Relaxed point defects in LaNbMoAl4 (I-4m2)

Each is one defect in a periodic cell, named by the atoms that it adds and removes. Nearby atoms may have rearranged, and its site needn't be the most stable one. Unless it was free, the lattice is the bulk crystal's, which may come from another functional.

One La vacancy (Al32La7Mo8Nb8), relaxed in r2SCAN:
55
Lattice="0 0 10.8664 6.9528 -6.9528 -5.4332 6.9528 6.9528 5.4332" pbc="T T T"
La 3.477 -3.476 -2.717
Mo 6.953 -3.493 -1.346
Al 4.808 -4.808 0
Al 4.733 -2.135 0.005
Al 9.173 -2.135 0.005
Al 1.848 -1.848 0
Nb 6.953 -3.463 1.335
Mo 3.488 0 1.378
Mo 10.418 0 1.378
Al 5.625 -5.618 2.715
Al 8.281 -5.618 2.715
La 3.476 -3.477 2.717
Al 1.335 -1.328 2.718
Al 5.618 -1.335 2.717
Al 8.288 -1.335 2.717
Al 12.57 -1.328 2.718
Al 1.335 1.328 2.718
Al 5.618 1.335 2.717
Al 8.288 1.335 2.717
Al 12.57 1.328 2.718
La 3.476 3.477 2.717
Mo 6.953 -3.465 4.055
Nb 3.49 0 4.098
Nb 10.415 0 4.098
Mo 6.953 3.465 4.055
Al 5.105 -5.105 5.433
Al 4.817 -2.22 5.429
Al 9.088 -2.22 5.429
Al 2.145 -2.145 5.433
La 0 0 5.433
La 6.953 0 5.435
Al 2.145 2.145 5.433
Al 4.817 2.22 5.429
Al 9.088 2.22 5.429
Al 5.105 5.105 5.433
Nb 6.953 -3.445 6.817
Mo 3.46 0 6.779
Mo 10.445 0 6.779
Nb 6.953 3.445 6.817
Al 5.613 -1.34 8.15
Al 8.293 -1.34 8.15
Al 5.613 1.34 8.15
Al 8.293 1.34 8.15
La 3.477 3.476 8.15
Nb 3.508 0 9.483
Nb 10.398 0 9.483
Mo 6.953 3.493 9.52
La 6.953 0 10.865
Al 1.848 1.848 10.866
Al 4.733 2.135 10.871
Al 9.173 2.135 10.871
Al 4.808 4.808 10.866
Nb 6.953 3.463 12.201
Al 5.625 5.618 13.582
Al 8.281 5.618 13.582

One Nb vacancy (Al32La8Mo8Nb7), relaxed in r2SCAN:
55
Lattice="0 0 10.8664 6.9528 -6.9528 -5.4332 6.9528 6.9528 5.4332" pbc="T T T"
Mo 6.959 -3.486 -1.459
Al 4.844 -4.831 -0.017
Al 4.771 -2.168 -0.035
Al 9.091 -2.161 -0.035
La 6.939 -0.01 0.04
Nb 6.962 -3.48 1.327
Mo 10.404 -0.086 1.394
Mo 3.426 0.037 1.352
Al 5.637 -5.626 2.609
Al 5.613 -1.355 2.711
Al 8.276 -1.351 2.73
Al 5.609 1.339 2.74
Al 1.374 1.309 2.799
Al 8.292 1.351 2.753
Al 12.575 1.26 2.924
Mo 7.036 -3.44 4.082
Nb 3.488 -0.019 4.075
Nb 10.433 -0.019 4.079
Mo 6.947 3.461 4.067
Al 4.856 -2.172 5.296
Al 9.128 -2.126 5.337
Al 2.134 2.124 5.4
Al 4.82 2.124 5.397
Al 9.11 2.191 5.401
Al 4.847 4.811 5.406
Al 8.969 4.928 5.41
La 6.662 -6.638 5.481
La 6.977 0.007 5.481
Al 6.985 -3.418 6.75
Mo 3.541 -0.065 6.774
Mo 10.393 -0.054 6.818
Nb 6.952 3.463 6.796
La 3.578 -3.542 7.974
La 10.417 -3.474 8.096
Al 1.335 1.335 8.138
La 3.476 3.475 8.106
Al 8.3 5.601 8.107
Al 8.313 -1.315 8.249
Al 5.615 1.336 8.159
Al 8.288 1.336 8.163
La 10.454 3.422 8.186
Al 5.619 5.583 8.173
Al 5.605 -1.318 8.252
Nb 3.481 0 9.489
Nb 10.44 -0.038 9.529
Mo 6.961 3.462 9.509
Al 2.155 2.098 10.766
Al 4.814 2.132 10.846
Al 9.129 4.77 10.839
Al 9.127 2.091 10.868
Al 4.827 4.801 10.856
La 6.999 6.885 10.889
Nb 6.964 3.459 12.21
Al 5.633 5.596 13.604
Al 8.325 5.573 13.626

One Mo vacancy (Al32La8Mo7Nb8), relaxed in r2SCAN:
55
Lattice="0 0 10.8664 6.9528 -6.9528 -5.4332 6.9528 6.9528 5.4332" pbc="T T T"
La 3.515 -3.476 -2.616
La 10.39 -3.476 -2.616
La 6.953 -6.914 -0.101
Al 4.767 -2.117 0.125
Al 9.138 -2.117 0.125
Nb 6.953 -3.476 1.348
Mo 3.461 -0.015 1.358
Mo 10.444 -0.015 1.358
Al 1.359 1.291 2.592
Al 12.546 1.291 2.592
Al 5.614 -5.612 2.676
Al 8.291 -5.612 2.676
Al 5.614 -1.341 2.676
Al 8.291 -1.341 2.676
Al 5.602 1.34 2.664
Al 8.304 1.34 2.664
Mo 6.953 -3.476 4.075
Nb 3.456 0.021 4.075
Nb 10.45 0.021 4.075
Mo 6.953 3.476 4.073
La 6.953 0.005 5.363
Al 4.817 -4.815 5.473
Al 9.088 -4.815 5.473
Al 2.136 -2.125 5.486
Al 4.817 -2.138 5.473
Al 9.088 -2.138 5.473
Al 11.769 -2.125 5.486
Al 4.828 2.137 5.465
Al 9.078 2.137 5.465
Al 4.828 4.816 5.465
Al 9.078 4.816 5.465
Al 2.185 2.117 5.558
Al 11.72 2.117 5.558
Nb 6.953 -3.476 6.801
Mo 3.492 0.015 6.792
Mo 10.414 0.015 6.792
Nb 6.953 3.476 6.792
Al 5.593 -1.291 8.025
Al 8.312 -1.291 8.025
Al 1.351 -1.34 8.097
Al 12.555 -1.34 8.097
Al 5.613 1.352 8.118
Al 8.293 1.352 8.118
Al 5.613 5.601 8.118
Al 8.293 5.601 8.118
La 3.482 3.476 8.22
La 10.424 3.476 8.22
Nb 3.497 -0.021 9.508
Nb 10.408 -0.021 9.508
Mo 6.953 3.476 9.51
La 6.953 -0.039 10.766
Al 4.816 2.125 10.919
Al 9.089 2.125 10.919
Nb 6.953 3.476 12.225
La 6.953 6.947 16.229

One Al vacancy (Al31La8Mo8Nb8), relaxed in r2SCAN:
55
Lattice="0 0 10.8664 6.9528 -6.9528 -5.4332 6.9528 6.9528 5.4332" pbc="T T T"
Al 8.267 -5.632 -2.598
Mo 6.947 -3.47 -1.374
Al 4.808 -2.154 0.002
Al 9.155 -2.156 0
La 6.973 -0.027 0.002
Nb 6.943 -3.471 1.361
Mo 3.508 -0.071 1.384
Mo 10.429 0.001 1.364
La 3.484 -3.469 2.717
Al 12.549 -1.35 2.68
Al 5.623 -1.33 2.717
Al 8.304 -1.325 2.706
Al 8.301 1.348 2.717
Al 12.553 1.327 2.723
Al 5.627 1.351 2.728
Mo 6.882 -3.445 4.05
Nb 3.482 -0.01 4.073
Nb 10.421 -0.006 4.087
Mo 6.954 3.476 4.069
Al 9.047 -2.167 5.412
Al 4.799 -2.145 5.432
La 6.926 0.02 5.431
Al 2.128 2.128 5.433
Al 9.09 2.137 5.434
Al 11.762 2.129 5.431
Al 4.797 2.202 5.434
Al 9.071 4.812 5.433
Al 4.928 4.928 5.433
Nb 6.892 -3.456 6.791
Mo 3.483 -0.005 6.807
Mo 10.422 -0.01 6.788
Nb 6.958 3.475 6.802
La 10.379 -3.523 8.05
Al 1.321 1.314 8.032
La 3.492 -3.461 8.15
Al 5.624 -1.329 8.15
Al 5.618 1.344 8.143
Al 8.294 1.341 8.15
Al 12.56 1.329 8.131
Al 8.297 -1.335 8.157
La 3.43 3.427 8.25
Al 8.281 5.607 8.168
Nb 3.497 -0.061 9.508
Nb 10.428 0.005 9.498
Mo 6.942 3.469 9.511
La 0.285 0.285 10.866
Al 4.786 2.094 10.888
Al 9.09 2.137 10.866
Al 11.765 2.118 10.867
Al 4.789 4.789 10.866
Al 9.082 4.809 10.868
La 6.916 6.916 10.866
Nb 6.947 3.468 12.212
Al 5.603 5.596 13.62
Al 8.279 5.6 13.577
